Relaxed structures from a DFT study of a regular As-As bond near the interface of Al2O3 on As-terminated In0.5Ga0.5As(001)

They can include metastable forms and reference structures, such as a clean host or a free molecule. Learned potentials proposed many of the starting structures, and made any amorphous part.

A reaction's end (Al58As56Ga24H6In24O81), relaxed in r2SCAN:
249
Lattice="11.849 0 0 0 11.7451 0 -0.5169 -0.4714 31.2563" pbc="T T T"
As 0.957 0.787 0.219
As 7.93 2.063 0.248
As 4.123 4.707 0.203
As 8.073 7.721 0.268
As 10.625 4.826 0.406
H 5.228 5.731 0.41
As 0.645 6.494 0.505
As 3.457 9.355 0.627
As 9.523 9.686 0.679
In 11.782 2.761 1.582
In 5.76 8.708 1.58
Ga 2.638 11.468 1.603
In 5.7 2.935 1.69
Ga 8.476 -0.01 1.776
Ga 2.601 5.704 1.905
Ga 8.975 5.926 1.866
In 11.644 8.598 1.9
As 4.087 1.3 3.024
As 10.062 1.374 3.115
As 7.365 4.406 3.123
As 4.157 7.179 3.195
As 7.209 10.165 3.243
As 1.399 4.113 3.314
As 1.369 10.128 3.294
As 10.1 7.269 3.53
Ga 8.673 2.823 4.586
Ga 2.83 2.717 4.688
In 5.695 5.711 4.704
Ga 2.78 8.636 4.679
In 11.57 11.612 4.676
In 5.623 11.666 4.669
In 11.7 5.641 4.793
Ga 8.624 8.747 4.786
As 1.404 1.285 6.138
As 7.307 1.357 6.093
As 4.152 4.195 6.177
As 10.004 4.221 6.17
As 1.435 7.182 6.179
As 7.264 7.22 6.178
As 4.097 10.143 6.158
As 10.023 10.174 6.213
Ga 8.654 -0.093 7.613
In 11.66 2.77 7.609
Ga 2.778 5.695 7.611
Ga 8.655 5.744 7.614
In 11.649 8.653 7.631
Ga 2.739 11.578 7.64
In 5.751 2.766 7.662
In 5.696 8.698 7.66
As 4.128 1.294 9.11
As 10.046 1.325 9.079
As 1.394 4.261 9.077
As 7.314 4.286 9.111
As 4.113 7.168 9.081
As 10.025 7.195 9.095
As 1.39 10.119 9.117
As 7.317 10.178 9.096
Ga 2.765 2.796 10.537
Ga 8.71 2.814 10.529
In 5.739 -0.139 10.619
In 11.637 -0.139 10.562
In 5.687 5.731 10.59
In 11.61 5.697 10.554
Ga 2.752 8.61 10.554
Ga 8.676 8.702 10.563
As 1.373 1.376 11.998
As 7.356 1.401 12.027
As 1.349 7.16 12.014
As 7.291 7.222 12.017
As 4.164 10.04 12.001
As 4.109 4.231 12.065
As 10.063 4.2 12.056
As 10.061 10.155 12.052
Ga 2.778 -0.164 13.309
Ga 8.647 5.706 13.408
Ga 8.748 -0.025 13.486
Ga 2.661 5.663 13.49
In -0.201 8.649 13.516
In -0.176 2.784 13.61
In 5.785 2.837 13.564
In 5.738 8.635 13.608
As 4.128 1.239 14.791
As 1.415 10.245 14.825
As 3.994 7.105 14.942
As 9.957 7.134 14.877
As 7.403 10.268 14.896
As 10.118 1.331 15.15
As 1.379 4.242 15.148
As 7.311 4.415 15.061
Ga 8.773 8.776 16.317
Ga 2.84 8.854 16.279
In 5.614 -0.208 16.375
Ga 2.776 2.515 16.414
Ga 8.691 2.923 16.466
In 11.517 5.782 16.485
In -0.099 -0.238 16.627
In 5.512 5.715 16.584
As 0.745 7.969 17.508
As 6.575 7.97 17.511
H 8.416 0.318 17.733
As 2.117 0.577 17.789
As 7.313 1.359 17.767
As 4.559 3.504 17.757
As 10.63 9.457 17.932
As 4.659 9.596 17.87
As 9.983 4.507 18.244
H 1.066 7.674 18.96
Al 3.011 3.964 19.436
O 9.618 -0.228 19.736
O 1.411 4.679 19.745
O 6.885 5.903 19.82
Al -0.163 3.763 19.858
Al 6.926 7.855 19.902
O 0.005 1.977 19.963
Al 8.639 5.717 19.969
Al 1.58 1.073 20.081
Al 7.475 1.756 20.191
O 6.951 9.63 20.175
O 4.535 0.373 20.308
O 8.779 7.494 20.397
Al 10.412 1.065 20.497
O 9.143 2.347 20.519
Al 8.345 10.681 20.509
O 3.828 5.176 20.553
Al 5.64 10.84 20.617
O 2.749 2.513 20.65
O 6.112 2.813 20.703
Al 4.51 1.987 20.75
Al 5.483 5.759 20.872
O 7.141 0.179 20.952
Al 2.137 5.856 21.034
O 5.464 7.528 21.079
O 1.153 -0.101 21.284
O 2.644 7.534 21.397
O 11.153 3.883 21.586
O 8.749 4.971 21.601
O 0.394 6.406 21.59
Al 9.859 8.256 21.65
O -0.293 8.91 21.837
O 9.141 9.881 21.873
Al 9.347 3.337 22.014
Al 4.154 8.334 22
O 4.75 10.05 22.007
O 10.51 0.752 22.276
O 6.249 5.146 22.403
Al 1.092 7.868 22.378
Al 0.667 10.418 22.367
O 4.425 2.673 22.49
Al 6.191 3.344 22.457
O 1.994 4.777 22.493
O 7.808 2.566 22.643
Al 0.193 5.007 22.623
Al 2.721 3.21 22.735
Al 7.936 5.914 22.917
O 9.308 7.173 22.982
O 1.951 9.411 23.023
Al 9.751 10.861 23.212
Al 11.423 1.853 23.337
O 1.251 2.429 23.305
Al 4.812 10.989 23.571
O 5.906 0.758 23.738
O 10.113 3.012 23.674
O 4.119 7.728 23.704
O 11.426 10.741 23.816
O 8.489 0.034 24.008
Al 7.488 1.491 24.011
O 3.549 0.525 24.106
O 1.249 7.306 24.076
O 7.109 7.081 24.214
O 6.128 3.161 24.307
O -0.394 5.182 24.312
Al 4.65 1.951 24.426
O 8.325 4.868 24.383
O 6.155 10.02 24.363
Al 2.601 8.577 24.547
O 9.078 9.45 24.521
O 3.237 3.306 24.608
Al 8.83 7.728 24.617
Al 5.413 7.194 24.771
O 3.787 9.977 24.838
Al 9.971 4.304 24.9
O -0.025 1.408 25.017
Al 7.736 10.457 24.957
Al 6.694 4.63 25.107
Al 1.538 2.396 25.206
O 5.135 5.49 25.258
Al 0.836 6.091 25.31
Al -0.118 -0.283 25.399
Al 3.038 -0.289 25.66
O 7.912 1.668 25.807
Al 3.623 4.622 25.798
O 2.495 5.904 25.927
O 1.376 10.743 25.92
O 9.588 6.976 25.956
Al 5.339 9.854 25.982
O 0.992 3.692 26.234
O 2.474 1.308 26.275
O 4.957 1.972 26.253
O 5.346 8.095 26.305
O 2.257 8.439 26.301
O 9.872 3.459 26.447
O 10.329 0.032 26.482
Al 9.545 1.665 26.597
O 7.132 10.254 26.593
Al 6.57 2.327 26.767
O 6.831 4.092 26.753
O 0.32 6.711 26.896
O 4.433 11.114 26.871
Al 10.611 7.548 27.239
O 11.174 9.248 27.26
Al 1.167 9.557 27.326
O 3.534 3.861 27.44
Al 3.518 2.042 27.526
Al 2.172 6.984 27.46
Al 1.117 3.66 27.972
Al 5.229 7.619 28.039
Al 10.651 10.819 27.994
O 3.858 6.524 28.238
Al 9.706 3.705 28.303
Al 6.771 4.844 28.348
Al 7.713 10.018 28.258
O 9.395 1.929 28.37
O 6.917 2.027 28.433
O 6.611 6.581 28.414
O 8.426 8.463 28.38
O 0.494 11.145 28.353
O 1.874 2.14 28.608
O 1.817 8.445 28.638
Al 4.771 11.223 28.637
O 11.368 4.099 28.685
O 1.699 5.294 28.696
O 9.074 11.11 28.728
O 8.48 4.911 28.76
O 10.362 6.754 28.831
O 4.731 9.159 28.776
O 4.471 1.341 28.89
Al 3.634 4.891 28.971
O 6.567 11.176 29.004
Al 8.454 6.855 29.096
Al 8.016 0.804 29.211
O 5.436 4.1 29.22
O 2.998 11.04 29.181
Al 1.577 0.469 29.338
Al -0.068 5.726 29.351
Al 3.088 9.276 29.578
Al 5.681 2.355 29.705
H -0.161 8.865 30.119
H -0.142 9.544 30.434
H 9.372 9.451 30.5

A reaction's end (Al58As56Ga24H6In24O81), relaxed in r2SCAN:
249
Lattice="11.849 0 0 0 11.7451 0 -0.5169 -0.4714 31.2563" pbc="T T T"
H 0.368 0.217 0.135
As 7.936 2.137 0.209
As 4.109 4.686 0.206
As 7.817 7.262 0.233
As 10.377 10.6 0.194
As 1.492 1.212 0.382
As 10.657 4.831 0.397
H 5.24 5.684 0.389
As 0.633 6.556 0.506
As 3.492 9.357 0.63
H 8.703 8.351 0.783
In 5.801 8.63 1.543
Ga 8.795 0.011 1.69
In 5.745 2.894 1.663
In 11.511 8.773 1.728
In 11.762 2.908 1.769
Ga 2.823 11.408 1.779
Ga 8.912 5.749 1.88
Ga 2.617 5.769 1.882
As 4.19 1.309 3.103
As 7.367 10.175 3.059
As 10.124 1.427 3.214
As 7.361 4.315 3.199
As 4.192 7.195 3.203
As 1.362 10.086 3.28
As 1.487 4.208 3.377
As 10.086 7.298 3.372
In 5.804 11.613 4.604
Ga 2.883 2.736 4.727
Ga 8.716 2.839 4.677
In 5.73 5.729 4.718
In 11.705 5.764 4.745
Ga 2.823 8.662 4.678
Ga 8.669 8.758 4.699
In 11.656 11.618 4.705
As 7.367 1.335 6.125
As 4.183 10.173 6.115
As 1.455 1.311 6.161
As 4.2 4.215 6.201
As 10.064 4.299 6.168
As 1.472 7.22 6.182
As 7.318 7.254 6.152
As 10.056 10.168 6.183
Ga 8.713 -0.109 7.625
In 11.694 2.812 7.603
Ga 2.803 5.714 7.614
Ga 8.694 5.785 7.614
In 5.739 8.71 7.642
In 11.682 8.68 7.632
Ga 2.817 11.594 7.625
In 5.798 2.766 7.668
As 4.174 1.306 9.121
As 10.092 1.341 9.07
As 1.429 4.279 9.087
As 7.358 4.304 9.102
As 4.152 7.186 9.071
As 10.064 7.222 9.104
As 1.444 10.142 9.1
As 7.356 10.178 9.101
Ga 2.8 2.809 10.541
Ga 8.746 2.824 10.524
Ga 2.788 8.625 10.546
In -0.164 -0.122 10.552
In 5.781 -0.135 10.623
In 5.72 5.74 10.581
In 11.639 5.712 10.559
Ga 8.711 8.714 10.575
As 1.407 1.389 12.003
As 7.39 1.414 12.028
As 1.382 7.177 12.012
As 7.321 7.228 12.017
As 4.197 10.05 12.002
As 10.101 10.175 12.048
As 4.141 4.246 12.065
As 10.091 4.21 12.059
Ga 2.808 -0.157 13.311
Ga 8.67 5.713 13.412
Ga 8.781 -0.015 13.487
Ga 2.686 5.675 13.489
In -0.173 8.659 13.515
In -0.152 2.791 13.612
In 5.809 2.844 13.563
In 5.765 8.637 13.608
As 4.151 1.247 14.795
As 1.441 10.253 14.828
As 4.019 7.112 14.945
As 9.982 7.143 14.878
As 7.431 10.273 14.893
As 1.401 4.25 15.149
As 7.329 4.421 15.064
As 10.14 1.341 15.155
Ga 8.799 8.784 16.323
Ga 2.861 8.857 16.281
In 5.639 -0.205 16.368
Ga 2.79 2.519 16.415
Ga 8.708 2.93 16.47
In 11.534 5.784 16.489
In -0.081 -0.235 16.626
In 5.529 5.717 16.589
As 0.766 7.972 17.508
As 6.595 7.974 17.514
H 8.431 0.325 17.737
As 2.128 0.584 17.798
As 7.325 1.363 17.762
As 4.562 3.507 17.771
As 10.654 9.461 17.942
As 4.68 9.604 17.871
As 9.981 4.507 18.239
H 1.096 7.683 18.959
Al 2.992 3.959 19.435
O 9.591 -0.26 19.744
O 1.389 4.665 19.741
O 6.866 5.893 19.821
Al -0.18 3.738 19.854
Al 6.908 7.842 19.91
O -0.012 1.949 19.97
Al 8.623 5.706 19.966
Al 1.568 1.051 20.093
Al 7.46 1.74 20.188
O 6.926 9.611 20.198
O 4.503 0.362 20.311
O 8.762 7.479 20.405
Al 10.395 1.031 20.499
O 9.133 2.321 20.515
Al 8.316 10.663 20.53
O 3.803 5.169 20.557
Al 5.606 10.822 20.61
Al 4.494 1.979 20.74
O 2.728 2.509 20.664
O 6.097 2.802 20.695
O 7.11 0.167 20.946
Al 5.462 5.746 20.873
Al 2.107 5.851 21.03
O 5.438 7.512 21.081
O 1.145 -0.124 21.299
O 2.611 7.527 21.403
O 11.13 3.87 21.576
O 8.731 4.954 21.595
O 0.362 6.399 21.588
Al 9.838 8.239 21.66
O -0.321 8.898 21.858
O 9.114 9.859 21.89
Al 9.33 3.318 22.003
Al 4.126 8.317 22.001
O 4.711 10.035 22.004
O 10.499 0.709 22.276
Al 6.176 3.328 22.449
O 6.233 5.129 22.4
Al 1.062 7.848 22.4
Al 0.64 10.403 22.387
O 4.409 2.66 22.484
O 1.964 4.767 22.485
O 7.789 2.542 22.631
Al 0.163 4.996 22.616
Al 2.697 3.197 22.697
Al 7.924 5.899 22.913
O 9.29 7.158 22.994
O 1.908 9.386 23.057
Al 9.726 10.823 23.24
Al 11.408 1.821 23.327
O 1.23 2.418 23.283
Al 4.773 10.971 23.569
O 5.875 0.739 23.731
O 10.092 2.974 23.655
O 4.09 7.713 23.704
O 11.405 10.725 23.849
O 8.455 0.006 24.009
Al 7.462 1.466 23.999
O 3.515 0.509 24.101
O 1.227 7.258 24.089
O 7.086 7.058 24.214
O 6.114 3.14 24.297
O 11.414 5.16 24.302
Al 4.619 1.94 24.403
O 8.313 4.848 24.374
O 6.112 10.002 24.365
O 9.042 9.436 24.535
O 3.212 3.304 24.588
Al 8.8 7.713 24.628
Al 2.568 8.539 24.568
Al 5.388 7.177 24.762
O 3.738 9.962 24.847
Al 9.948 4.256 24.883
O -0.03 1.403 25.011
Al 7.691 10.437 24.969
Al 6.676 4.618 25.087
Al 1.521 2.408 25.178
O 5.117 5.471 25.239
Al 0.822 6.017 25.324
Al -0.137 -0.279 25.424
Al 3.004 -0.294 25.665
O 7.889 1.637 25.797
Al 3.606 4.617 25.781
O 2.497 5.915 25.933
O 9.533 6.995 25.995
Al 5.29 9.835 25.984
O 1.339 10.765 26.012
O 4.923 1.97 26.232
O 0.978 3.741 26.185
O 2.448 1.321 26.256
O 5.293 8.076 26.289
O 2.206 8.438 26.326
O 9.856 3.423 26.433
O 10.333 0.028 26.515
Al 9.507 1.635 26.615
O 7.073 10.214 26.602
Al 6.542 2.311 26.732
O 6.815 4.066 26.725
O 0.295 6.679 26.896
O 4.404 11.123 26.86
Al 10.604 7.523 27.251
O 11.139 9.235 27.316
O 3.503 3.865 27.426
Al 1.126 9.541 27.371
Al 3.503 2.053 27.499
Al 2.142 6.972 27.474
Al 1.095 3.684 27.936
Al 5.206 7.599 28.021
Al 10.59 10.802 28.051
Al 9.685 3.692 28.284
Al 6.744 4.809 28.318
O 3.826 6.524 28.255
O 6.583 6.54 28.327
Al 7.623 10.01 28.286
O 9.358 1.93 28.379
O 6.863 2.01 28.397
O 8.299 8.461 28.516
O 0.414 11.144 28.49
O 1.832 2.149 28.561
O 8.967 11.138 28.64
Al 4.731 11.232 28.623
O 11.345 4.1 28.658
O 8.45 4.877 28.74
O 1.675 5.291 28.69
O 1.771 8.431 28.674
O 10.311 6.736 28.834
O 4.7 9.144 28.75
O 4.418 1.349 28.888
Al 3.613 4.885 28.972
O 6.494 11.183 29.026
Al 8.392 6.809 29.09
O 2.961 11.024 29.143
Al 7.958 0.811 29.199
O 5.403 4.093 29.198
Al 1.594 0.486 29.28
Al -0.105 5.717 29.367
Al 3.073 9.262 29.574
Al 5.657 2.356 29.691
H 8.797 9.241 30.847

A reaction's end (Al58As56Ga24H6In24O81), relaxed in r2SCAN:
249
Lattice="11.849 0 0 0 11.7451 0 -0.5169 -0.4714 31.2563" pbc="T T T"
H 5.176 11.486 0.005
As 0.924 0.726 0.219
As 7.976 2.102 0.237
As 4.134 4.702 0.202
As 8.106 7.737 0.254
As 10.63 4.81 0.396
H 5.238 5.728 0.407
As 0.657 6.485 0.497
As 3.412 9.291 0.629
As 9.591 9.697 0.641
In 11.797 2.742 1.567
In 5.753 8.69 1.567
Ga 2.615 11.426 1.612
Ga 8.527 0.01 1.75
In 5.721 2.934 1.688
Ga 2.612 5.699 1.902
Ga 8.995 5.928 1.854
In 11.679 8.594 1.885
As 4.095 1.284 2.999
As 10.083 1.379 3.123
As 7.381 4.41 3.12
As 4.167 7.166 3.201
As 7.234 10.169 3.194
As 1.409 4.101 3.301
As 1.373 10.111 3.322
As 10.122 7.271 3.515
Ga 8.682 2.823 4.585
In 5.645 11.657 4.64
Ga 2.842 2.705 4.671
In 5.709 5.702 4.707
Ga 2.797 8.624 4.689
In 11.576 11.61 4.686
In 11.71 5.632 4.78
Ga 8.635 8.743 4.76
As 1.418 1.283 6.134
As 7.313 1.35 6.083
As 4.12 10.142 6.147
As 4.159 4.183 6.169
As 10.015 4.219 6.167
As 1.443 7.17 6.177
As 7.277 7.221 6.167
As 10.022 10.165 6.207
Ga 8.658 -0.098 7.607
In 11.67 2.766 7.605
Ga 2.787 5.684 7.607
Ga 8.665 5.743 7.607
In 11.654 8.645 7.623
Ga 2.754 11.573 7.631
In 5.757 2.757 7.655
In 5.709 8.693 7.655
As 4.135 1.288 9.107
As 10.052 1.32 9.071
As 1.401 4.255 9.076
As 7.32 4.282 9.101
As 4.122 7.162 9.072
As 10.032 7.191 9.092
As 1.399 10.114 9.104
As 7.324 10.174 9.095
Ga 2.771 2.791 10.535
Ga 8.715 2.81 10.522
Ga 2.758 8.605 10.545
In 5.745 -0.144 10.617
In 11.644 -0.145 10.554
In 5.693 5.726 10.584
In 11.616 5.692 10.551
Ga 8.682 8.699 10.561
As 1.376 1.371 11.994
As 7.361 1.399 12.023
As 1.355 7.158 12.009
As 7.296 7.218 12.012
As 4.167 10.036 11.996
As 10.067 10.153 12.047
As 4.115 4.228 12.061
As 10.066 4.196 12.052
Ga 2.782 -0.168 13.306
Ga 8.651 5.702 13.405
Ga 8.753 -0.027 13.483
Ga 2.665 5.66 13.485
In -0.196 8.646 13.512
In -0.174 2.78 13.607
In 5.789 2.833 13.562
In 5.742 8.631 13.603
As 4.131 1.237 14.788
As 1.418 10.243 14.822
As 3.997 7.104 14.937
As 9.961 7.132 14.873
As 7.406 10.266 14.891
As 10.12 1.33 15.148
As 1.381 4.239 15.143
As 7.313 4.414 15.058
Ga 8.776 8.774 16.314
Ga 2.843 8.852 16.275
In 5.617 -0.21 16.371
Ga 2.778 2.514 16.412
Ga 8.692 2.922 16.466
In 11.519 5.78 16.483
In -0.097 -0.24 16.624
In 5.514 5.715 16.581
As 0.747 7.968 17.504
As 6.577 7.97 17.51
H 8.416 0.319 17.736
As 2.117 0.577 17.788
As 7.312 1.36 17.768
As 4.557 3.508 17.756
As 10.632 9.456 17.93
As 4.659 9.595 17.866
As 9.982 4.51 18.244
H 1.068 7.673 18.956
Al 3.008 3.969 19.435
O 9.617 -0.224 19.736
O 1.408 4.684 19.747
O 6.881 5.909 19.822
Al -0.165 3.767 19.859
Al 6.923 7.86 19.903
O 0.003 1.981 19.963
Al 8.636 5.722 19.969
Al 1.578 1.076 20.079
Al 7.472 1.76 20.192
O 6.948 9.635 20.177
O 4.535 0.376 20.31
O 8.777 7.498 20.395
Al 10.41 1.069 20.497
O 9.14 2.351 20.521
Al 8.344 10.685 20.509
O 2.748 2.516 20.644
O 3.825 5.181 20.552
Al 5.639 10.844 20.625
O 6.108 2.816 20.705
Al 4.505 1.99 20.751
Al 5.479 5.765 20.874
O 7.141 0.183 20.956
Al 2.136 5.861 21.035
O 5.461 7.534 21.084
O 1.152 -0.097 21.284
O 2.643 7.538 21.404
O 11.151 3.886 21.587
O 8.745 4.974 21.6
O 0.393 6.41 21.595
Al 9.857 8.259 21.651
O -0.294 8.913 21.839
O 9.14 9.885 21.872
Al 9.343 3.341 22.016
Al 4.151 8.338 22.008
O 4.745 10.056 22.012
O 10.509 0.757 22.277
O 6.244 5.149 22.404
Al 1.091 7.872 22.385
Al 0.666 10.421 22.368
O 4.419 2.676 22.491
Al 6.185 3.348 22.459
O 1.994 4.782 22.496
O 7.802 2.57 22.645
Al 0.192 5.009 22.625
Al 2.72 3.217 22.742
Al 7.931 5.917 22.916
O 9.298 7.178 22.981
O 1.949 9.416 23.029
Al 9.749 10.866 23.211
Al 11.421 1.86 23.337
O 1.249 2.437 23.306
Al 4.804 10.993 23.577
O 5.901 0.762 23.743
O 10.11 3.017 23.675
O 4.115 7.736 23.714
O 11.423 10.744 23.815
O 8.484 0.036 24.004
Al 7.484 1.493 24.011
O 3.544 0.53 24.118
O 1.245 7.314 24.085
O 7.101 7.08 24.223
O 6.119 3.168 24.309
O -0.395 5.186 24.313
Al 4.646 1.955 24.434
O 8.32 4.871 24.38
O 6.146 10.022 24.365
O 9.074 9.451 24.519
O 3.233 3.31 24.614
Al 8.824 7.73 24.618
Al 2.595 8.584 24.559
Al 5.406 7.203 24.784
O 3.782 9.984 24.85
Al 9.966 4.313 24.9
O -0.024 1.41 25.015
Al 7.73 10.458 24.95
Al 6.687 4.641 25.104
Al 1.537 2.398 25.21
O 5.126 5.496 25.265
Al 0.83 6.095 25.315
Al -0.12 -0.28 25.396
Al 3.035 -0.286 25.676
O 7.909 1.675 25.803
Al 3.615 4.624 25.806
O 2.488 5.907 25.934
O 1.37 10.747 25.928
O 9.586 6.972 25.951
Al 5.336 9.864 25.991
O 0.989 3.692 26.239
O 2.47 1.311 26.286
O 4.953 1.977 26.26
O 5.339 8.106 26.318
O 2.253 8.443 26.317
O 9.869 3.468 26.445
O 10.325 0.04 26.475
Al 9.543 1.674 26.592
O 7.131 10.26 26.586
Al 6.568 2.337 26.764
O 6.828 4.101 26.75
O 0.31 6.713 26.899
O 4.428 11.116 26.89
Al 10.6 7.552 27.239
O 11.16 9.252 27.254
Al 1.152 9.559 27.334
O 3.524 3.861 27.449
Al 3.515 2.04 27.541
Al 2.158 6.985 27.47
Al 1.114 3.66 27.977
Al 10.639 10.824 27.984
Al 5.219 7.63 28.053
O 3.848 6.534 28.245
Al 7.716 10.024 28.249
Al 9.703 3.711 28.302
Al 6.768 4.856 28.344
O 9.393 1.934 28.363
O 6.914 2.038 28.43
O 6.604 6.592 28.419
O 8.427 8.467 28.363
O 0.478 11.133 28.364
O 1.863 2.135 28.62
O 11.364 4.107 28.683
O 1.696 5.298 28.696
O 1.776 8.443 28.653
O 9.071 11.117 28.722
Al 4.764 11.219 28.666
O 8.477 4.92 28.754
O 10.358 6.761 28.832
O 4.714 9.164 28.803
O 4.469 1.344 28.908
Al 3.63 4.897 28.974
O 6.575 11.185 28.988
Al 8.454 6.863 29.094
Al 8.015 0.811 29.201
O 5.435 4.111 29.216
O 2.975 11.034 29.179
Al 1.559 0.459 29.347
Al -0.071 5.736 29.345
Al 3.056 9.27 29.585
Al 5.685 2.37 29.703
H 9.504 9.427 30.47
H 5.274 -0.307 31.155

A reaction's end (Al58As56Ga24H6In24O81), relaxed in r2SCAN:
249
Lattice="11.849 0 0 0 11.7451 0 -0.5169 -0.4714 31.2563" pbc="T T T"
As 7.958 2.172 0.208
As 4.063 4.621 0.193
As 7.785 7.167 0.212
As 1.132 0.886 0.282
As 10.696 4.836 0.411
H 5.146 5.671 0.368
As 0.692 6.523 0.499
As 3.524 9.372 0.635
As 10.076 10.33 0.592
In 5.841 8.654 1.533
In 0.043 2.823 1.61
Ga 2.747 11.479 1.639
In 5.725 2.935 1.692
Ga 8.634 0.216 1.808
Ga 2.642 5.723 1.916
Ga 8.978 5.79 1.898
In 11.709 8.637 1.874
As 4.154 1.312 3.066
As 7.352 10.205 3.09
As 10.165 1.515 3.21
As 7.386 4.349 3.193
As 4.216 7.199 3.19
As 1.433 10.142 3.304
As 1.455 4.171 3.362
As 10.099 7.307 3.43
In 5.752 11.64 4.608
Ga 2.887 2.743 4.712
Ga 8.721 2.859 4.684
In 5.739 5.737 4.719
Ga 2.843 8.658 4.685
Ga 8.678 8.795 4.731
In 11.639 11.636 4.684
In 11.71 5.726 4.766
As 7.358 1.343 6.114
As 4.183 10.171 6.133
As 1.457 1.314 6.151
As 4.203 4.221 6.196
As 10.058 4.298 6.198
As 1.478 7.213 6.175
As 7.323 7.267 6.155
As 10.071 10.193 6.198
Ga 8.707 -0.09 7.626
In 11.703 2.806 7.61
Ga 2.811 5.717 7.615
Ga 8.696 5.799 7.627
In 11.694 8.68 7.628
Ga 2.809 11.6 7.627
In 5.798 2.774 7.665
In 5.748 8.716 7.655
As 4.173 1.313 9.118
As 10.091 1.349 9.076
As 1.434 4.285 9.088
As 7.355 4.312 9.105
As 4.154 7.192 9.074
As 10.069 7.235 9.108
As 1.444 10.147 9.104
As 7.361 10.19 9.106
Ga 2.801 2.814 10.543
Ga 8.745 2.835 10.526
Ga 2.791 8.63 10.548
In -0.167 -0.119 10.555
In 5.78 -0.125 10.623
In 5.719 5.745 10.586
In 11.642 5.717 10.559
Ga 8.714 8.725 10.579
As 1.406 1.393 12.002
As 7.39 1.421 12.028
As 1.384 7.182 12.012
As 7.322 7.235 12.017
As 4.198 10.056 12.003
As 10.093 4.219 12.06
As 4.141 4.251 12.068
As 10.102 10.181 12.055
Ga 2.807 -0.151 13.31
Ga 8.671 5.72 13.413
Ga 8.78 -0.008 13.489
Ga 2.686 5.679 13.49
In -0.171 8.662 13.517
In -0.152 2.796 13.611
In 5.81 2.849 13.565
In 5.766 8.644 13.608
As 4.151 1.252 14.793
As 1.443 10.257 14.827
As 4.019 7.118 14.944
As 9.984 7.149 14.88
As 7.431 10.279 14.894
As 1.401 4.256 15.148
As 7.33 4.428 15.063
As 10.14 1.347 15.155
Ga 8.799 8.789 16.323
Ga 2.861 8.861 16.282
In 5.636 -0.201 16.368
Ga 2.791 2.525 16.412
Ga 8.707 2.935 16.469
In 11.535 5.788 16.49
In -0.08 -0.231 16.624
In 5.528 5.722 16.587
As 0.768 7.975 17.51
As 6.595 7.977 17.512
H 8.427 0.329 17.733
As 2.129 0.589 17.793
As 7.322 1.368 17.759
As 4.563 3.513 17.767
As 10.656 9.466 17.94
As 4.681 9.607 17.871
As 9.981 4.511 18.239
H 1.095 7.687 18.962
Al 2.995 3.956 19.433
O 9.592 -0.253 19.737
O 1.392 4.665 19.74
O 6.867 5.893 19.819
Al -0.179 3.742 19.852
Al 6.909 7.842 19.907
O -0.014 1.954 19.963
Al 8.623 5.707 19.966
Al 1.565 1.055 20.086
Al 7.456 1.743 20.184
O 6.929 9.612 20.194
O 4.503 0.358 20.315
O 8.763 7.48 20.403
Al 10.391 1.04 20.493
O 9.127 2.328 20.511
Al 8.319 10.666 20.52
O 3.805 5.166 20.557
Al 5.61 10.822 20.612
Al 4.491 1.974 20.748
O 2.728 2.507 20.66
O 6.092 2.8 20.697
O 7.113 0.167 20.942
Al 5.462 5.745 20.87
Al 2.111 5.847 21.031
O 5.44 7.512 21.079
O 1.139 -0.122 21.288
O 2.617 7.524 21.402
O 11.13 3.869 21.575
O 8.73 4.957 21.597
O 0.366 6.398 21.585
Al 9.838 8.241 21.658
O -0.317 8.895 21.85
O 9.117 9.864 21.881
Al 9.326 3.32 22.002
Al 4.13 8.316 22.002
O 4.722 10.033 22.009
O 10.49 0.723 22.27
O 6.231 5.13 22.399
Al 1.067 7.849 22.394
Al 0.643 10.402 22.375
O 4.405 2.66 22.487
Al 6.171 3.329 22.451
O 1.963 4.763 22.487
O 7.786 2.546 22.633
Al 0.163 4.996 22.613
Al 2.695 3.194 22.706
Al 7.918 5.901 22.913
O 9.287 7.16 22.992
O 1.914 9.389 23.047
Al 9.723 10.835 23.227
Al 11.402 1.828 23.326
O 1.228 2.411 23.287
Al 4.782 10.971 23.573
O 5.875 0.743 23.725
O 10.089 2.983 23.656
O 4.092 7.711 23.705
O 11.403 10.731 23.826
O 8.46 0.015 24.012
Al 7.457 1.47 24
O 3.52 0.506 24.101
O 1.23 7.265 24.086
O 7.082 7.064 24.21
O 6.11 3.141 24.299
O 11.417 5.165 24.299
Al 4.619 1.938 24.41
O 8.307 4.852 24.376
O 6.125 10.017 24.379
O 9.048 9.438 24.529
O 3.209 3.299 24.591
Al 8.797 7.716 24.624
Al 2.571 8.547 24.565
Al 5.386 7.173 24.766
O 3.75 9.959 24.846
Al 9.947 4.27 24.879
O -0.046 1.405 25.013
Al 7.707 10.444 24.98
Al 6.675 4.614 25.095
Al 1.516 2.4 25.182
O 5.115 5.468 25.247
Al 0.827 6.024 25.315
Al -0.137 -0.283 25.403
Al 3.007 -0.3 25.66
O 7.875 1.639 25.801
Al 3.603 4.608 25.787
O 2.496 5.907 25.932
O 9.524 6.989 25.992
Al 5.301 9.835 25.99
O 1.341 10.747 25.964
O 4.918 1.969 26.241
O 0.971 3.726 26.191
O 2.442 1.308 26.253
O 5.301 8.075 26.293
O 2.214 8.435 26.324
O 9.85 3.43 26.425
O 10.303 0.017 26.475
Al 9.507 1.642 26.588
O 7.101 10.208 26.616
Al 6.534 2.311 26.75
O 6.812 4.068 26.736
O 0.296 6.675 26.886
O 4.411 11.119 26.862
Al 10.607 7.514 27.238
O 11.132 9.224 27.28
O 3.485 3.849 27.429
Al 1.127 9.55 27.359
Al 3.48 2.032 27.513
Al 2.139 6.972 27.471
Al 1.093 3.663 27.941
Al 5.203 7.598 28.025
Al 10.593 10.8 27.988
Al 9.682 3.687 28.274
Al 6.743 4.819 28.329
O 3.826 6.516 28.255
O 6.593 6.554 28.341
Al 7.646 10.01 28.302
O 9.356 1.919 28.355
O 6.866 2.019 28.419
O 0.423 11.12 28.411
O 1.822 2.126 28.568
O 8.331 8.47 28.552
Al 4.728 11.221 28.63
O 11.34 4.089 28.655
O 8.454 4.877 28.742
O 1.668 5.284 28.689
O 1.763 8.427 28.667
O 9.012 11.117 28.701
O 10.324 6.736 28.831
O 4.701 9.145 28.753
O 4.421 1.336 28.89
Al 3.599 4.874 28.966
O 6.512 11.187 29.026
Al 8.417 6.811 29.1
O 2.951 11.017 29.141
Al 7.974 0.813 29.199
O 5.388 4.091 29.19
Al 1.55 0.464 29.33
Al -0.105 5.704 29.361
Al 3.063 9.259 29.574
Al 5.636 2.356 29.696
H 10.374 10.49 30.761
H 6.391 5.542 31.031
H 8.59 9.051 31.022
